Relaxed structures: amorphous In57Ga28Sn15 oxide

A learned potential made each cell by melting and quenching, and DFT then relaxed it at 0 K.

A cell of the glass, with its volume free (Ga11In23O63Sn6), relaxed in r2SCAN+rVV10:
103
Lattice="10.9382 0 0 0 10.9382 0 0 0 10.9382" pbc="T T T"
O 0.789 10.669 0.001
Ga 3.887 8.775 0.095
Ga 6.592 8.856 0.061
In 3.234 5.232 0.226
O 9.663 4.304 0.448
O 2.051 3.578 0.607
O 5.244 10.133 0.641
In 6.229 3.831 0.744
In 8.696 6.359 0.724
O 8.259 8.415 0.653
In 8.933 2.295 1.022
O 5.264 7.549 1.027
O 8.139 0.321 1.309
O 5.201 1.893 1.27
O 1.926 6.142 1.555
O 2.854 8.888 1.649
O 2.824 0.833 1.682
O 10.9 2.169 1.811
In 0.38 4.651 1.857
O 4.644 4.782 1.856
O 10.25 6.505 2.14
O 10.315 9.742 2.057
In 1.361 10.429 2.086
In 3.378 2.815 2.17
O 7.522 3.146 2.334
O 7.393 5.881 2.421
In 4.692 0.16 2.532
Sn 5.544 6.51 2.737
Ga 2.439 7.43 2.737
Ga 10.41 8.079 2.964
Sn 8.463 10.366 3.02
O 1.796 3.696 3.295
O 6.476 10.257 3.351
O 10.001 4.201 3.65
O 1.18 8.445 3.709
O 8.786 8.515 3.693
Sn 7.924 4.415 3.803
O 3.802 6.704 3.778
In 0.069 2.255 3.93
O 3.952 1.858 3.986
O 9.292 0.941 4.059
O 1.235 0.506 4.161
O 4.074 10.091 4.421
O 5.96 4.683 4.523
O 6.098 7.504 4.622
Ga 2.149 4.486 4.896
O 1.309 6.107 5.026
O 8.376 5.841 5.236
Ga 5.883 10.205 5.159
Sn 2.852 0.463 5.291
O 6.101 1.118 5.517
In 5.058 2.887 5.497
O 8.212 3.281 5.539
In 10.393 5.358 5.565
Sn 4.886 6.224 5.636
In 8.101 7.906 5.564
In 8.15 1.216 5.746
O 0.709 3.486 5.731
O 3.726 4.559 5.761
O 7.79 10.003 5.788
In 1.405 8.079 5.88
O 10.261 7.766 6.087
O 3.237 1.897 6.627
O 2.256 9.899 6.732
O 3.492 7.187 6.808
O 5.542 9.579 6.888
In 7.655 4.692 7.026
O 6.046 6.022 7.293
O 0.055 1 7.527
O 5.888 3.285 7.493
In 1.367 2.692 7.557
O 9.7 5.446 7.572
O 8.083 7.911 7.748
O 8.11 0.988 7.84
O 1.136 7.255 7.915
In 3.983 8.965 7.931
In 7.321 9.846 7.982
Ga 2.538 6.118 8.163
Sn 10.038 7.494 8.182
O 2.587 4.31 8.256
Ga 9.702 1.853 8.576
O 8.478 3.434 8.564
Ga 6.914 2.232 8.673
In 4.039 2.706 8.743
In 1.214 10.476 8.81
O 10.301 9.358 8.958
O 5.39 1.144 9.129
O 0.083 3.267 9.149
O 2.288 1.525 9.187
In 5.636 6.187 9.35
Ga 9.797 4.631 9.444
O 5.541 8.317 9.498
O 2.938 9.442 9.576
O 3.497 6.665 9.686
O 9.964 6.453 9.915
O 7.374 10.332 9.985
O 4.778 4.203 10.07
O 9.801 1.257 10.294
O 7.148 5.458 10.529
O 7.224 2.309 10.558
In 9.528 10.118 10.849
Ga 6.102 0.769 10.855
In 1.005 1.878 10.855

A cell of the glass, with its volume free (Ga11In23O63Sn6), relaxed in r2SCAN+rVV10:
103
Lattice="10.8543 0 0 0 10.8543 0 0 0 10.8543" pbc="T T T"
In 2.117 0.259 0.014
O 2.853 2.261 0.077
In 1.078 7.808 0.06
Ga 9.005 9.101 0.305
Ga 6.584 6.326 0.369
O 8.699 0.048 0.606
O 10.514 2.48 0.731
In 4.81 9.283 0.932
In 9.472 5.606 1.034
In 1.383 3.53 1.21
O 6.175 1.206 1.384
O 9.435 7.74 1.517
Ga 7.086 2.964 1.609
O 3.589 10.796 1.736
O 0.965 0.077 1.785
Sn 10.051 0.895 1.893
In 4.217 1.969 1.873
O 3.642 6.165 2.047
O 1.311 8.246 2.036
O 6.579 9.155 2.069
O 8.45 4.144 2.183
O 0.278 5.036 2.205
O 6.755 6.455 2.202
O 5.518 3.583 2.437
O 2.561 3.038 2.764
Ga 2.531 7.244 3.025
O 9.268 10.303 3.064
In 7.143 0.005 3.163
In 5.185 5.426 3.279
Ga 6.98 7.9 3.444
In 10.336 8.434 3.354
In 2.26 10.261 3.375
O 7.42 2.033 3.486
O 10.238 2.061 3.515
O 3.608 8.64 3.619
O 4.4 1.63 4.028
Ga 0.537 5.047 4.021
Sn 8.781 3.487 4.064
O 1.139 6.766 4.206
Ga 5.814 2.797 4.536
O 8.587 7.921 4.513
O 1.588 0.958 4.749
Sn 2.775 2.711 4.736
O 7.015 4.319 4.721
O 5.845 6.891 4.688
O 6.487 9.494 4.719
O 9.72 5.099 4.787
O 0.801 9.308 4.782
O 4.281 4.199 4.949
Ga 10.418 1.046 5.195
O 1.318 3.983 5.302
In 4.635 8.521 5.549
O 8.749 0.196 5.573
O 9.471 2.637 5.839
O 3.846 10.417 5.947
O 3.234 6.986 6.049
O 6.234 1.923 6.084
In 7.166 5.886 6.138
Sn 8.068 9.262 6.111
In 1.223 7.682 6.174
Sn 2.134 0.178 6.733
O 3.026 2.159 6.713
In 3.96 5.208 6.799
O 0.21 0.604 6.945
In 10.267 4.339 6.871
In 7.984 1.577 7.115
O 7.077 7.797 7.138
O 8.789 5.736 7.329
In 5.003 0.836 7.351
O 0.57 6.14 7.424
O 9.68 8.885 7.39
O 6.766 10.343 7.488
O 5.868 5.118 7.598
O 1.639 9.215 7.643
O 4.565 8.494 7.851
O 8.653 3.296 8.216
O 3.091 4.555 8.543
Ga 10.435 10.352 8.472
O 3.209 0.465 8.562
O 0.546 3.627 8.651
In 9.328 7.15 8.667
O 8.885 0.6 8.817
O 6.074 2.017 8.771
In 2.433 2.539 8.8
Ga 3.025 8.69 8.77
Sn 6.282 8.774 8.779
Ga 1.303 5.41 9.039
In 6.877 4.022 9.148
O 2.437 7.015 9.396
O 0.688 0.857 9.461
In 9.894 2.34 9.613
O 7.938 8.346 9.837
O 10.554 9.146 10.033
O 10.657 6.29 10.109
O 5.691 10.166 10.098
In 7.052 0.866 10.249
O 8.056 5.699 10.312
O 5.283 7.507 10.542
In 3.811 5.747 10.553
O 2.856 9.198 10.566
O 5.588 4.769 10.735
O 7.839 2.782 10.757
O 1.927 5.027 10.832

A cell of the glass, with its volume free (Ga11In21O60Sn6), relaxed in r2SCAN+rVV10:
98
Lattice="10.8079 0 0 0 10.8079 0 0 0 10.8079" pbc="T T T"
O 8.862 1.674 0.035
O 4.897 4.915 0.025
O 10.092 10.109 0.091
O 2.268 10.396 0.07
In 2.851 3.93 0.18
O 6.418 7.506 0.302
In 4.456 0.488 0.439
Sn 0.726 0.846 0.359
In 8.108 8.762 0.396
O 5.942 2.128 0.653
O 0.749 2.847 0.715
O 1.08 8.062 0.743
O 10.178 5.183 1.234
Ga 7.508 1.341 1.262
O 7.091 10.331 1.38
In 6.163 5.838 1.47
In 3.103 8.549 1.661
O 8.979 8.161 2.222
In 10.707 9.23 2.186
O 4.286 10.242 2.159
O 0.508 0.423 2.319
O 2.662 4.227 2.25
O 7.742 5.158 2.507
In 0.6 4.324 2.645
O 4.773 7.576 2.614
O 7.98 2.064 2.852
In 6.066 9.285 2.914
O 1.703 8.741 3.143
O 5.239 5.016 3.324
O 0.288 6.123 3.617
In 8.921 6.553 3.614
Sn 3.806 3.585 3.73
O 5.309 2.341 3.826
In 7.142 3.785 4.032
O 10.626 3.205 4.126
Ga 5.227 6.66 4.149
In 0.361 1.234 4.25
Ga 7.831 0.853 4.263
O 2.604 1.986 4.342
O 6.927 7.502 4.282
O 6.29 10.686 4.352
O 9.38 10.69 4.361
Ga 2.013 9.191 4.824
In 4.444 0.797 5.051
O 8.652 4.999 5.053
O 9.976 7.925 5.101
O 3.764 9.598 5.348
O 8.125 2.266 5.435
O 3.233 4.58 5.35
Ga 0.496 6.605 5.366
O 0.869 10.417 5.481
Ga 9.49 9.548 5.843
Ga 9.739 3.682 5.897
O 4.857 6.915 5.895
O 1.974 7.64 5.876
O 6.048 3.972 5.968
In 1.951 3.183 6.234
O 0.154 2.165 6.414
O 7.663 9.513 6.448
O 0.521 5.076 6.467
In 6.961 7.514 6.498
O 5.651 1.079 6.827
O 2.868 1.326 6.906
Sn 3.627 8.303 6.964
Sn 7.077 2.651 7.121
In 4.621 4.989 7.077
O 8.814 7.126 7.437
In 1.08 0.33 7.473
O 8.694 3.766 7.551
O 10.151 9.857 7.621
O 5.461 8.661 7.853
O 2.935 3.915 8.043
Sn 6.596 10.386 7.987
O 6.308 6.048 8.125
O 3.472 6.619 8.112
O 2.484 9.549 8.109
O 7.905 1.134 8.229
In 1.541 5.574 8.293
In 4.101 1.791 8.44
O 5.67 3.228 8.554
In 8.361 5.511 8.649
Ga 9.678 8.313 8.568
O 0.7 7.604 8.945
O 0.183 1.166 9.212
O 5.204 0.201 9.349
O 10.413 5.012 9.307
O 8.062 9.597 9.263
Ga 9.225 0.404 9.393
In 5.096 7.08 9.55
Ga 2.013 8.809 9.787
O 9.181 7.295 10.129
Ga 6.117 3.552 10.307
O 3.317 2.057 10.392
O 7.727 4.431 10.386
O 1.96 5.622 10.389
O 3.621 8.157 10.502
In 9.685 3.583 10.703
Sn 0.139 6.485 10.751

A cell of the glass, with its volume free (Ga11In23O63Sn6), relaxed in r2SCAN+rVV10:
103
Lattice="10.9773 0 0 0 10.9773 0 0 0 10.9773" pbc="T T T"
O 7.998 10.147 0.003
O 4.326 1.333 0.195
In 2.325 2.598 0.17
O 1.206 9.605 0.205
Sn 2.624 8.225 0.377
O 10.443 0.499 0.464
Ga 0.901 5.315 0.497
In 8.378 8.133 0.476
Ga 8.637 0.824 0.798
O 4.353 7.096 0.964
O 5.074 3.927 1.132
Ga 8.877 4.342 1.096
O 2.564 4.93 1.219
O 10.323 5.537 1.508
Ga 0.038 10.065 1.557
O 8.798 2.574 1.701
O 3.644 9.486 1.749
O 9.903 8.598 1.916
O 2.409 1.753 2.044
O 7.503 5.091 2.029
In 4.253 0.677 2.142
O 1.68 7.534 2.267
O 7.432 8.271 2.339
In 5.42 8.411 2.581
O 8.879 0.183 2.663
O 5.927 2.051 2.941
Sn 6.042 4.059 2.88
O 5.782 10.471 3.03
In 2.918 5.853 3.059
In 10.68 6.79 3.169
O 0.772 10.339 3.227
Ga 9.301 1.909 3.342
Ga 8.622 9.386 3.365
In 2.48 9.079 3.501
O 4.139 4.274 3.668
In 1.432 1.317 3.827
O 10.86 2.682 3.843
O 4.144 7.387 3.941
O 3.242 0.178 4.086
O 1.213 5.664 4.227
Sn 6.494 0.776 4.44
O 9.899 8.357 4.465
O 6.519 4.855 4.682
O 8.116 2.045 4.794
O 9.553 5.451 4.775
O 6.776 7.806 4.974
O 7.885 10.245 4.99
Ga 3.949 3.418 5.285
O 2.26 2.618 5.41
In 0.43 4.167 5.418
O 5.368 2.25 5.641
O 2.286 9.127 5.614
In 8.133 4.085 5.705
In 5.367 6.399 5.747
In 8.613 7.038 5.705
Ga 3.596 10.617 5.78
O 5.413 10.612 5.807
O 0.197 0.504 5.907
In 0.174 9.408 6.022
Ga 6.566 9.243 6.109
O 9.866 3.259 6.533
O 4.154 4.828 6.472
In 9.376 1.198 6.784
O 9.869 8.022 7.026
O 4.781 8.151 6.984
O 7.184 6.245 7.105
Ga 6.137 2.332 7.33
O 3.036 0.216 7.374
O 7.388 0.925 7.351
In 1.584 1.738 7.418
O 1.741 6.634 7.431
O 7.371 3.659 7.622
O 1.273 3.851 7.551
In 2.774 8.408 7.672
O 7.216 9.058 7.836
In 2.918 5.042 8.129
O 0.875 9.293 8.123
O 9.692 5.581 8.234
Ga 8.916 8.727 8.424
O 10.672 1.646 8.453
O 9.303 10.539 8.513
O 5.109 1.843 8.699
In 0.174 7.065 8.7
In 10.398 3.68 8.844
Sn 7.672 5.353 8.895
In 5.527 8.085 9.034
Sn 7.368 0.013 9.194
O 4.112 6.498 9.196
In 3.867 0.205 9.409
O 1.993 1.152 9.58
O 3.398 9.016 9.623
O 5.644 10.126 9.561
In 0.272 10.791 9.594
O 3.391 3.904 9.836
O 6.018 4.675 9.803
O 7.218 7.158 9.932
O 9.786 8.093 9.892
O 8.766 4.252 10.242
O 7.569 1.627 10.394
O 1.446 6.754 10.422
In 5.787 2.713 10.493
O 0.587 3.734 10.608
Sn 4.368 5.362 10.871

A cell of the glass, with its volume free (Ga11In23O63Sn6), relaxed in r2SCAN+rVV10:
103
Lattice="10.8957 0 0 0 10.8957 0 0 0 10.8957" pbc="T T T"
Sn 2.174 2.175 0.13
In 4.334 5.029 0.054
In 6.715 8.087 0.083
O 7.573 6.223 0.532
In 9.856 2.553 0.618
O 4.846 7.201 0.575
In 1.248 9.775 0.671
O 0.934 3.424 1.145
O 1.838 0.646 1.446
O 5.71 4.374 1.449
O 7.992 9.373 1.364
O 2.939 5.55 1.649
O 0.168 6.731 1.582
O 3.705 2.562 1.725
O 5.015 10.73 1.739
O 2.792 8.72 1.877
O 8.911 4.21 2.113
O 6.91 1.836 2.162
Sn 7.111 5.444 2.433
Sn 3.934 7.138 2.378
O 0.003 9.679 2.362
O 9.791 1.666 2.636
Ga 5.373 2.881 2.671
Ga 10.144 5.628 2.739
In 2.159 3.85 2.793
In 6.879 10.742 2.768
In 3.381 0.513 2.921
O 8.564 6.579 3.239
In 9.211 8.666 3.195
O 5.721 6.825 3.266
In 1.389 8.475 3.428
Sn 8.262 2.644 3.504
O 1.967 1.886 3.792
O 6.641 3.926 3.786
O 0.487 4.731 3.836
In 0.281 0.658 3.863
O 4.769 1.632 4.137
O 7.388 9.184 4.062
O 2.985 7.273 4.176
O 10.719 7.461 4.24
O 2.306 10.161 4.397
O 3.369 4.081 4.52
O 7.673 1.005 4.677
O 10.01 10.132 4.758
O 9.014 3.728 5.017
In 6.293 7.736 5.191
O 5.227 9.726 5.646
In 2.764 2.422 5.687
Sn 10.861 4.137 5.692
In 3.19 5.761 5.659
In 5.884 0.969 5.803
O 0.472 2.138 5.812
Ga 10.807 7.526 6.048
In 3.272 9.018 5.953
O 6.529 5.807 6.246
In 8.66 10.387 6.265
O 4.441 7.221 6.437
O 9.978 5.917 6.485
In 7.925 4.411 6.642
O 1.55 4.984 6.677
O 1.578 7.997 6.718
O 7.493 8.377 6.848
O 4.176 1.422 7.035
O 9.913 8.765 7.153
O 6.796 2.817 7.342
O 4.064 4.619 7.426
O 6.966 0.166 7.451
O 9.985 3.62 7.569
Ga 5.393 5.992 7.719
O 1.353 0.027 7.761
O 9.429 0.818 7.786
O 2.107 2.624 7.814
Sn 0.233 1.799 7.932
In 5.953 9.358 7.953
O 3.754 9.564 8.023
Ga 3.081 0.423 8.245
Ga 8.707 7.712 8.236
Ga 10.248 5.346 8.396
In 4.99 2.961 8.478
Ga 2.347 4.484 8.458
O 8.327 5.803 8.517
In 0.661 9.019 8.469
In 7.839 1.667 8.933
O 5.689 7.421 8.867
O 10.488 7.116 9.093
O 5.847 4.79 9.357
O 0.737 4.72 9.459
O 8.039 8.883 9.532
O 3.009 6.075 9.565
In 3.85 8.081 9.703
O 5.878 1.649 9.837
O 3.343 3.456 9.919
O 0.441 1.837 9.977
O 3.283 0.656 10.084
O 8.582 3.47 10.057
Ga 7.569 4.969 10.064
O 1.889 8.406 10.13
O 5.439 9.619 10.132
O 10.639 9.842 10.188
In 1.096 6.38 10.698
Ga 8.943 10.058 10.727
Ga 5.031 0.378 10.845
O 8.582 0.924 10.768

A cell of the glass, with its volume free (Ga11In23O63Sn6), relaxed in r2SCAN+rVV10:
103
Lattice="10.9831 0 0 0 10.9831 0 0 0 10.9831" pbc="T T T"
O 4.669 0.081 0.012
In 2.771 6.809 0.03
O 7.532 3.749 0.135
In 6.69 10.507 0.115
O 10.832 4.792 0.269
O 1.593 2.738 0.473
In 5.474 4.051 0.498
In 6.477 7.277 0.53
O 1.952 10.768 0.507
Sn 3.81 9.636 1.095
In 9.113 4.422 1.328
O 3.042 5.273 1.306
O 4.1 2.653 1.397
O 8.089 6.307 1.392
In 0.389 1.087 1.552
O 10.572 7.276 1.648
O 2.666 8.166 1.655
O 5.702 8.926 1.708
O 6.999 0.568 1.826
O 5.501 5.76 1.931
Sn 2.399 3.548 2.244
O 9.764 2.524 2.27
O 10.628 10.334 2.423
O 8.099 8.871 2.517
Ga 8.058 1.872 2.56
O 6.642 3.067 2.61
In 5.209 1.394 2.681
In 0.857 8.457 2.747
Ga 9.024 7.157 2.803
O 3.931 10.709 2.766
Ga 3.854 6.192 2.89
O 1.666 1.787 3.078
O 0.947 4.475 3.23
O 8.912 4.89 3.364
In 6.789 5 3.466
Ga 6.336 8.483 3.462
O 3.648 4.439 3.719
O 2.281 6.915 3.723
Sn 9.114 10.047 3.766
O 4.701 7.593 4.006
O 8.375 0.964 4.126
O 7.383 6.919 4.097
In 10.354 3.647 4.197
O 10.045 8.107 4.222
In 2.662 0.377 4.33
O 1.675 9.449 4.432
O 4.321 1.712 4.509
Ga 3.127 8.256 4.927
O 7.109 9.402 4.951
O 5.981 4.174 5.143
In 1.708 5.465 5.058
Ga 4.219 3.375 5.271
O 10.672 5.368 5.497
O 10.08 10.513 5.453
O 3.966 9.809 5.693
O 10.437 2.631 6.005
In 7.773 7.49 6.08
In 0.079 8.791 6.059
In 8.954 1.108 6.19
O 2.595 3.974 6.181
O 1.907 7.341 6.225
O 1.993 0.84 6.251
In 5.896 10.083 6.545
O 7.069 0.82 6.87
Ga 6.388 4.563 6.862
O 7.996 5.609 7.041
O 4.74 2.888 7.08
O 9.216 8.421 7.233
Sn 0.853 1.909 7.398
In 10.142 5.127 7.399
O 4.973 5.653 7.363
O 6.363 8.216 7.528
In 2.985 10.406 7.536
O 1.08 9.324 7.826
O 10.137 0.96 7.965
O 7.109 3.402 8.112
O 4.878 0.098 8.159
In 3.438 4.19 8.151
Ga 1.84 7.475 8.174
O 3.502 8.441 8.156
Sn 5.942 1.793 8.326
O 0.346 6.39 8.484
O 1.402 3.379 8.641
Sn 4.968 7.193 8.677
O 1.946 0.741 8.939
O 9.726 3.842 8.949
Ga 8.592 8.532 8.993
O 3.062 6.035 9.089
In 7.887 4.871 9.39
Ga 9.194 0.796 9.541
O 8.809 6.785 9.637
O 7.37 0.949 9.686
O 4.603 2.905 9.72
O 9.649 9.925 9.835
In 0.777 10.088 9.812
O 6 5.825 9.969
Ga 0.194 3.331 10.146
O 7.126 8.795 10.12
O 1.29 8.051 10.192
In 3.151 1.528 10.59
In 10.637 6.756 10.565
O 4.507 7.949 10.623
O 10.403 1.609 10.662
